Relaxed surfaces of HfNiAl (P-62m)

Miller indices refer to the conventional cell with roughly a = 6.8 Å, c = 3.4 Å. A slab's termination, or an adsorbate's site, needn't be the most stable one. Unless it was free, the lattice is the bulk crystal's, which may come from another functional.

A (0001) slab (9 Al, 9 Hf and 9 Ni atoms), relaxed in r2SCAN with the first 13 atoms held:
27
Lattice="6.8369 0 0 -3.4185 5.921 0 0 0 23.5746" pbc="T T F"
Ni 0 0 6.208
Hf 4.094 0 6.342
Hf 1.371 2.375 6.342
Hf -2.047 3.546 6.342
Ni 3.418 1.974 7.85
Ni 0 3.947 7.85
Al 1.687 0 7.928
Al -0.844 1.461 7.928
Al 2.575 4.46 7.928
Ni 0 0 9.68
Hf 4.045 0 9.68
Hf 1.396 2.418 9.68
Hf -2.022 3.503 9.68
Al 1.708 0 11.401
Al -0.854 1.479 11.401
Ni 3.418 1.974 11.366
Ni 0 3.947 11.366
Al 2.564 4.442 11.401
Hf 4.059 0 13.133
Hf 1.389 2.406 13.133
Hf -2.029 3.515 13.133
Ni 0 0 13.156
Ni 3.418 1.974 14.705
Ni 0 3.947 14.705
Al 1.762 0 14.82
Al -0.881 1.526 14.82
Al 2.538 4.395 14.82

A (0001) slab with F added as an adsorbate (9 Al, 1 F, 9 Hf and 9 Ni atoms), relaxed in r2SCAN with the first 14 atoms held:
28
Lattice="6.8369 0 0 -3.4185 5.921 0 0 0 23.5746" pbc="T T F"
Al 1.76 0 6.251
Al -0.88 1.524 6.251
Al 2.538 4.397 6.251
Ni 3.418 1.974 6.371
Ni 0 3.947 6.371
Ni 0 0 7.919
Hf 4.06 0 7.94
Hf 1.389 2.405 7.94
Hf -2.03 3.516 7.94
Al 1.706 0 9.68
Al -0.853 1.478 9.68
Ni 3.418 1.974 9.68
Ni 0 3.947 9.68
Al 2.565 4.443 9.68
Ni 0 0 11.417
Hf 1.363 2.423 11.377
Hf -2.002 3.53 11.378
Hf 0.639 5.889 11.378
Ni 3.419 1.973 12.95
Al -0.843 1.503 13.134
Al 2.537 4.44 13.134
Al -1.697 5.9 13.135
Ni -0.001 3.947 13.306
Hf 4.082 0.096 14.743
Hf 1.458 2.338 14.743
Hf 4.711 3.489 14.742
Ni 6.834 0 14.81
F 3.404 1.977 15.942

A (0001) slab with F added as an adsorbate (9 Al, 1 F, 9 Hf and 9 Ni atoms), relaxed in r2SCAN with the first 14 atoms held:
28
Lattice="6.8369 0 0 -3.4185 5.921 0 0 0 23.5746" pbc="T T F"
Al 1.76 0 6.251
Al -0.88 1.524 6.251
Al 2.538 4.397 6.251
Ni 3.418 1.974 6.371
Ni 0 3.947 6.371
Ni 0 0 7.919
Hf 4.06 0 7.94
Hf 1.389 2.405 7.94
Hf -2.03 3.516 7.94
Al 1.706 0 9.68
Al -0.853 1.478 9.68
Ni 3.418 1.974 9.68
Ni 0 3.947 9.68
Al 2.565 4.443 9.68
Ni 0.002 0.003 11.438
Hf 4.052 0.001 11.391
Hf 1.394 2.415 11.378
Hf -2.025 3.509 11.391
Al 1.725 0.025 13.131
Al -0.84 1.507 13.132
Al 2.539 4.399 13.137
Ni 3.428 1.972 13.206
Ni -0.006 3.954 13.209
Hf 4.106 0.004 14.679
Hf -2.052 3.557 14.678
Ni 3.41 5.909 14.755
Hf 1.363 2.357 14.899
F 1.556 2.692 16.775
